Relaxed structures: P6/mmm ScB2(0001) on 4H SiC(0001)A

4 cells of ScB2(0001) on 4 of SiC(0001)A, with [2-1-10] along [11-20]; the film is strained by −2.2% and −2.2% in the plane and +0.8% along its normal. The learned potential PET-MAD placed the film on the substrate, for up to three pairs of terminations. DFT then relaxed up to 6 Å on each side of the interface, with the rest of the substrate held and the rest of the film rigid, and the same atoms of each slab alone.

The interface (32 B, 40 C, 16 Sc and 40 Si atoms), relaxed in r2SCAN+rVV10:
128
Lattice="6.1479 0 0 -3.074 5.3243 0 0 0 51.2" pbc="T T F"
C 1.532 0.915 6.662
C 0.015 3.538 6.673
C 3.045 3.537 6.668
Si 1.531 2.664 7.093
Si -1.545 2.845 7.168
Si -2.903 5.225 7.177
Si -0.171 5.233 7.17
C 3.09 0.01 9.077
C 6.129 0.01 9.079
C 4.609 2.639 9.078
C 1.536 2.662 9.084
Si 0.011 1.781 9.685
Si 3.061 1.78 9.685
Si -1.537 4.435 9.687
Si 1.536 4.423 9.684
C 0 1.775 11.581
C 3.074 1.775 11.581
C -1.537 4.437 11.581
C 1.537 4.437 11.581
Si 0 0 12.204
Si 3.074 0 12.204
Si -1.537 2.662 12.204
Si 1.537 2.662 12.204
C 0 0 14.089
C 3.074 0 14.089
C -1.537 2.662 14.089
C 1.537 2.662 14.089
Si 1.537 0.887 14.72
Si 4.611 0.887 14.72
Si 0 3.549 14.72
Si 3.074 3.549 14.72
C 1.537 0.887 16.612
C 4.611 0.887 16.612
C 0 3.549 16.612
C 3.074 3.549 16.612
Si 0 0 17.235
Si 3.074 0 17.235
Si -1.537 2.662 17.235
Si 1.537 2.662 17.235
C 0 0 19.121
C 3.074 0 19.121
C -1.537 2.662 19.121
C 1.537 2.662 19.121
Si 0 1.775 19.752
Si 3.074 1.775 19.752
Si -1.537 4.437 19.752
Si 1.537 4.437 19.752
C 0 1.775 21.643
C 3.074 1.775 21.643
C -1.537 4.437 21.643
C 1.537 4.437 21.643
Si 0 0 22.267
Si 3.074 0 22.267
Si -1.537 2.662 22.267
Si 1.537 2.662 22.267
C 0 0 24.152
C 3.074 0 24.152
C -1.537 2.662 24.152
C 1.537 2.662 24.152
Si 1.537 0.887 24.783
Si 4.611 0.887 24.783
Si 0 3.549 24.783
Si 3.074 3.549 24.783
C 3.058 3.559 26.649
C 1.54 0.885 26.688
C 4.605 0.89 26.685
C -0.005 3.553 26.685
Si 1.544 2.669 27.297
Si 4.578 2.681 27.273
Si 0.002 5.323 27.339
Si 3.072 5.315 27.297
C 4.548 2.698 29.129
C 1.543 2.669 29.186
C 3.071 5.315 29.186
C 0.008 5.32 29.26
Si -0.047 1.802 29.609
Si 3.064 1.783 29.88
Si -1.549 4.441 29.88
Si 1.555 4.426 29.902
C -0.298 1.947 31.361
B 3.242 1.698 32.037
B -1.387 4.329 32.037
B 1.745 4.316 31.973
B 4.861 0.825 32.1
B 0.179 3.363 32.1
B 3.25 3.447 32.081
B 1.812 0.728 32.218
B 0.357 1.568 32.592
Sc 0.27 5.168 33.812
Sc -1.336 2.546 33.855
Sc 1.805 2.572 33.946
Sc -2.863 5.137 33.946
B 1.785 0.744 35.659
B 4.846 0.757 35.681
B 0.237 1.637 35.683
B 3.318 1.628 35.678
B 0.23 3.411 35.681
B 3.315 3.41 35.679
B -1.288 4.298 35.678
B 1.761 4.307 35.674
Sc -1.299 2.524 37.448
Sc 1.775 2.524 37.448
Sc -2.836 5.187 37.448
Sc 0.238 5.187 37.448
B 1.775 0.75 39.227
B 4.849 0.75 39.227
B 0.238 1.637 39.227
B 3.312 1.637 39.227
B 0.238 3.412 39.227
B 3.312 3.412 39.227
B -1.299 4.299 39.227
B 1.775 4.299 39.227
Sc -1.3 2.527 40.991
Sc 1.775 2.527 40.991
Sc -2.837 5.189 40.991
Sc 0.237 5.189 40.991
B 1.772 0.749 42.785
B 4.846 0.749 42.785
B 0.234 1.637 42.786
B 3.308 1.637 42.786
B 0.235 3.411 42.785
B 3.309 3.411 42.785
B -1.303 4.299 42.786
B 1.771 4.299 42.786
Sc -1.305 2.529 44.515
Sc 1.769 2.529 44.515
Sc -2.842 5.191 44.515
Sc 0.232 5.191 44.515

The strained slab of P6/mmm ScB2(0001) alone (32 B and 16 Sc atoms), relaxed in r2SCAN+rVV10:
48
Lattice="6.1479 0 0 -3.074 5.3243 0 0 0 25.6" pbc="T T F"
B 1.746 0.769 6.674
B 4.82 0.769 6.674
B 0.211 1.656 6.674
B 3.285 1.656 6.674
B 0.209 3.432 6.674
B 3.283 3.432 6.674
B -1.326 4.318 6.674
B 1.748 4.318 6.674
Sc -1.327 2.544 8.301
Sc 1.747 2.544 8.301
Sc -2.864 5.206 8.301
Sc 0.21 5.206 8.301
B 1.747 0.769 10.127
B 4.821 0.769 10.127
B 0.21 1.656 10.127
B 3.284 1.657 10.127
B 0.21 3.431 10.127
B 3.284 3.431 10.127
B -1.327 4.319 10.127
B 1.747 4.319 10.127
Sc -1.327 2.544 11.893
Sc 1.747 2.544 11.893
Sc -2.864 5.206 11.893
Sc 0.21 5.206 11.893
B 1.747 0.769 13.672
B 4.821 0.769 13.672
B 0.21 1.657 13.672
B 3.284 1.657 13.672
B 0.21 3.431 13.672
B 3.284 3.431 13.672
B -1.327 4.319 13.672
B 1.747 4.319 13.672
Sc -1.327 2.547 15.436
Sc 1.747 2.547 15.436
Sc -2.864 5.209 15.436
Sc 0.21 5.209 15.436
B 1.744 0.768 17.23
B 4.818 0.768 17.23
B 0.206 1.657 17.231
B 3.28 1.657 17.231
B 0.207 3.43 17.23
B 3.281 3.43 17.23
B -1.331 4.319 17.231
B 1.743 4.319 17.231
Sc -1.333 2.548 18.96
Sc 1.741 2.548 18.96
Sc -2.87 5.21 18.96
Sc 0.204 5.21 18.96

The interface (32 B, 40 C, 16 Sc and 40 Si atoms), relaxed in r2SCAN+rVV10:
128
Lattice="6.1479 0 0 -3.074 5.3243 0 0 0 51.2" pbc="T T F"
C 0.018 0.01 6.668
C 3.049 0.013 6.673
C 1.536 2.64 6.676
Si 1.532 0.888 7.104
Si 4.608 0.702 7.177
Si 0.149 3.639 7.174
Si 2.921 3.638 7.173
C 1.536 0.887 9.091
C 4.61 0.903 9.086
C -0.016 3.542 9.085
C 3.088 3.54 9.085
Si 0.014 0.008 9.67
Si 3.058 0.009 9.671
Si 1.536 2.645 9.671
Si 4.611 2.661 9.679
C 0 0 11.57
C 3.074 0 11.57
C -1.537 2.662 11.57
C 1.537 2.662 11.57
Si 0 1.775 12.2
Si 3.074 1.775 12.2
Si -1.537 4.437 12.2
Si 1.537 4.437 12.2
C 0 1.775 14.092
C 3.074 1.775 14.092
C -1.537 4.437 14.092
C 1.537 4.437 14.092
Si 0 0 14.715
Si 3.074 0 14.715
Si -1.537 2.662 14.715
Si 1.537 2.662 14.715
C 0 0 16.601
C 3.074 0 16.601
C -1.537 2.662 16.601
C 1.537 2.662 16.601
Si 1.537 0.887 17.232
Si 4.611 0.887 17.232
Si 0 3.549 17.232
Si 3.074 3.549 17.232
C 1.537 0.887 19.124
C 4.611 0.887 19.124
C 0 3.549 19.124
C 3.074 3.549 19.124
Si 0 0 19.747
Si 3.074 0 19.747
Si -1.537 2.662 19.747
Si 1.537 2.662 19.747
C 0 0 21.632
C 3.074 0 21.632
C -1.537 2.662 21.632
C 1.537 2.662 21.632
Si 0 1.775 22.263
Si 3.074 1.775 22.263
Si -1.537 4.437 22.263
Si 1.537 4.437 22.263
C 0 1.775 24.155
C 3.074 1.775 24.155
C -1.537 4.437 24.155
C 1.537 4.437 24.155
Si 0 0 24.778
Si 3.074 0 24.778
Si -1.537 2.662 24.778
Si 1.537 2.662 24.778
C 3.076 0.013 26.659
C 6.144 0.002 26.668
C 1.528 2.667 26.678
C 4.601 2.653 26.659
Si 1.535 0.876 27.295
Si 4.613 0.886 27.329
Si -0.033 3.569 27.27
Si 3.083 3.557 27.295
C -0.066 3.588 29.132
C 1.534 0.88 29.188
C 3.079 3.556 29.188
C 4.619 0.883 29.258
Si 1.488 2.691 29.599
Si 3.061 0.006 29.881
Si 4.6 2.671 29.881
Si -3.055 5.313 29.903
C 1.242 2.833 31.356
B -1.371 2.587 32.033
B -2.868 5.205 31.972
B 0.148 5.218 32.033
B 0.248 1.714 32.097
B -1.363 4.336 32.08
B 1.714 4.252 32.097
B 3.346 1.617 32.214
B 1.89 2.458 32.59
Sc 4.878 0.733 33.81
Sc 1.745 0.702 33.943
Sc 0.198 3.435 33.853
Sc 3.339 3.462 33.943
B 0.232 1.646 35.677
B 3.319 1.633 35.656
B -1.296 2.517 35.675
B 1.771 2.527 35.679
B -1.299 4.3 35.676
B 1.764 4.3 35.677
B -2.853 5.196 35.672
B 0.246 5.188 35.675
Sc 1.772 0.752 37.445
Sc 4.846 0.752 37.445
Sc 0.235 3.414 37.445
Sc 3.309 3.414 37.445
B 0.235 1.639 39.224
B 3.309 1.639 39.224
B -1.302 2.526 39.224
B 1.772 2.526 39.224
B -1.302 4.301 39.224
B 1.772 4.301 39.224
B -2.839 5.189 39.224
B 0.235 5.189 39.224
Sc 1.771 0.754 40.988
Sc 4.845 0.754 40.988
Sc 0.234 3.417 40.988
Sc 3.308 3.417 40.988
B 0.232 1.638 42.782
B 3.306 1.638 42.782
B -1.306 2.526 42.783
B 1.768 2.526 42.783
B -1.305 4.3 42.782
B 1.769 4.3 42.782
B -2.843 5.189 42.783
B 0.231 5.189 42.783
Sc 1.766 0.756 44.513
Sc 4.84 0.756 44.513
Sc 0.229 3.418 44.513
Sc 3.303 3.418 44.513

The interface (32 B, 40 C, 16 Sc and 40 Si atoms), relaxed in r2SCAN+rVV10:
128
Lattice="6.1479 0 0 -3.074 5.3243 0 0 0 51.2" pbc="T T F"
C 1.532 0.915 6.569
C 0.015 3.538 6.579
C 3.045 3.537 6.574
Si 1.531 2.664 6.999
Si -1.545 2.845 7.074
Si -2.903 5.225 7.083
Si -0.171 5.233 7.076
C 3.09 0.01 8.984
C 6.129 0.01 8.985
C 4.609 2.639 8.985
C 1.536 2.662 8.99
Si 0.011 1.781 9.591
Si 3.061 1.78 9.591
Si -1.537 4.435 9.593
Si 1.536 4.423 9.591
C 0 1.775 11.487
C 3.074 1.775 11.487
C -1.537 4.437 11.487
C 1.537 4.437 11.487
Si 0 0 12.11
Si 3.074 0 12.11
Si -1.537 2.662 12.11
Si 1.537 2.662 12.11
C 0 0 13.996
C 3.074 0 13.996
C -1.537 2.662 13.996
C 1.537 2.662 13.996
Si 1.537 0.887 14.627
Si 4.611 0.887 14.627
Si 0 3.549 14.627
Si 3.074 3.549 14.627
C 1.537 0.887 16.519
C 4.611 0.887 16.519
C 0 3.549 16.519
C 3.074 3.549 16.519
Si 0 0 17.142
Si 3.074 0 17.142
Si -1.537 2.662 17.142
Si 1.537 2.662 17.142
C 0 0 19.027
C 3.074 0 19.027
C -1.537 2.662 19.027
C 1.537 2.662 19.027
Si 0 1.775 19.658
Si 3.074 1.775 19.658
Si -1.537 4.437 19.658
Si 1.537 4.437 19.658
C 0 1.775 21.55
C 3.074 1.775 21.55
C -1.537 4.437 21.55
C 1.537 4.437 21.55
Si 0 0 22.173
Si 3.074 0 22.173
Si -1.537 2.662 22.173
Si 1.537 2.662 22.173
C 0 0 24.059
C 3.074 0 24.059
C -1.537 2.662 24.059
C 1.537 2.662 24.059
Si 1.537 0.887 24.689
Si 4.611 0.887 24.689
Si 0 3.549 24.689
Si 3.074 3.549 24.689
C 1.542 0.884 26.594
C 4.606 0.884 26.593
C 3.074 3.549 26.562
C 0 3.555 26.593
Si 3.074 0 27.246
Si 1.548 2.668 27.193
Si 4.601 2.668 27.193
Si 3.074 5.311 27.193
C 1.55 2.669 29.066
C 4.6 2.669 29.065
C 3.074 5.31 29.066
C 3.074 0 29.192
Si 0 1.774 29.61
Si 3.075 1.809 29.781
Si -1.566 4.419 29.781
Si 1.567 4.42 29.78
C 0.006 1.771 31.377
Sc 0.003 5.323 32.179
Sc 1.583 2.683 32.273
Sc 4.574 2.683 32.269
Sc 3.079 5.273 32.273
B 4.614 0.885 34.047
B 3.079 1.758 34.028
B 0.003 3.548 34.047
B -1.52 4.441 34.028
B 1.53 4.441 34.032
B 1.541 0.885 34.05
B 0.003 1.773 34.102
B 3.078 3.547 34.056
Sc 1.546 2.66 35.814
Sc 4.609 2.663 35.815
Sc -3.068 5.317 35.814
Sc 0.003 5.322 35.803
B 1.541 0.885 37.59
B 4.615 0.885 37.59
B 0.004 1.772 37.59
B 3.078 1.772 37.59
B 0.004 3.547 37.59
B 3.078 3.547 37.59
B -1.533 4.434 37.59
B 1.541 4.434 37.59
Sc -1.533 2.66 39.37
Sc 1.541 2.66 39.37
Sc -3.07 5.322 39.37
Sc 0.004 5.322 39.37
B 1.542 0.881 41.139
B 4.616 0.881 41.139
B 0.004 1.769 41.139
B 3.078 1.769 41.139
B 0.005 3.543 41.139
B 3.079 3.543 41.139
B -1.533 4.431 41.139
B 1.541 4.431 41.139
Sc 1.539 2.656 42.954
Sc 4.613 2.656 42.954
Sc 0.002 5.318 42.954
Sc 3.076 5.318 42.954
B 1.537 0.879 44.621
B 4.611 0.879 44.621
B 0.003 1.767 44.621
B 3.077 1.767 44.621
B 0 3.541 44.621
B 3.074 3.541 44.621
B -1.534 4.429 44.621
B 1.54 4.429 44.621

The strained slab of P6/mmm ScB2(0001) alone (32 B and 16 Sc atoms), relaxed in r2SCAN+rVV10:
48
Lattice="6.1479 0 0 -3.074 5.3243 0 0 0 25.6" pbc="T T F"
Sc -1.537 2.662 6.641
Sc 1.539 2.662 6.641
Sc -3.073 5.322 6.641
Sc 0.001 5.323 6.639
B 1.542 0.882 8.372
B 4.616 0.882 8.372
B 0.004 1.77 8.371
B 3.077 1.77 8.371
B 0.005 3.544 8.372
B 3.079 3.544 8.372
B -1.534 4.432 8.371
B 1.54 4.432 8.371
Sc -1.53 2.66 10.168
Sc 1.544 2.66 10.168
Sc -3.067 5.322 10.168
Sc 0.007 5.322 10.167
B 1.545 0.883 11.93
B 4.619 0.883 11.93
B 0.008 1.771 11.93
B 3.082 1.771 11.93
B 0.008 3.545 11.93
B 3.082 3.545 11.93
B -1.529 4.433 11.93
B 1.545 4.433 11.93
Sc -1.529 2.658 13.709
Sc 1.545 2.658 13.709
Sc -3.066 5.32 13.709
Sc 0.008 5.32 13.709
B 1.546 0.879 15.479
B 4.62 0.879 15.479
B 0.008 1.767 15.478
B 3.082 1.767 15.478
B 0.009 3.541 15.479
B 3.083 3.541 15.479
B -1.529 4.429 15.478
B 1.545 4.429 15.478
Sc -1.531 2.654 17.293
Sc 1.543 2.654 17.293
Sc -3.068 5.316 17.293
Sc 0.006 5.316 17.293
B 1.542 0.877 18.961
B 4.615 0.877 18.961
B 0.007 1.766 18.96
B 3.081 1.766 18.96
B 0.005 3.539 18.961
B 3.078 3.539 18.961
B -1.53 4.428 18.96
B 1.544 4.428 18.96
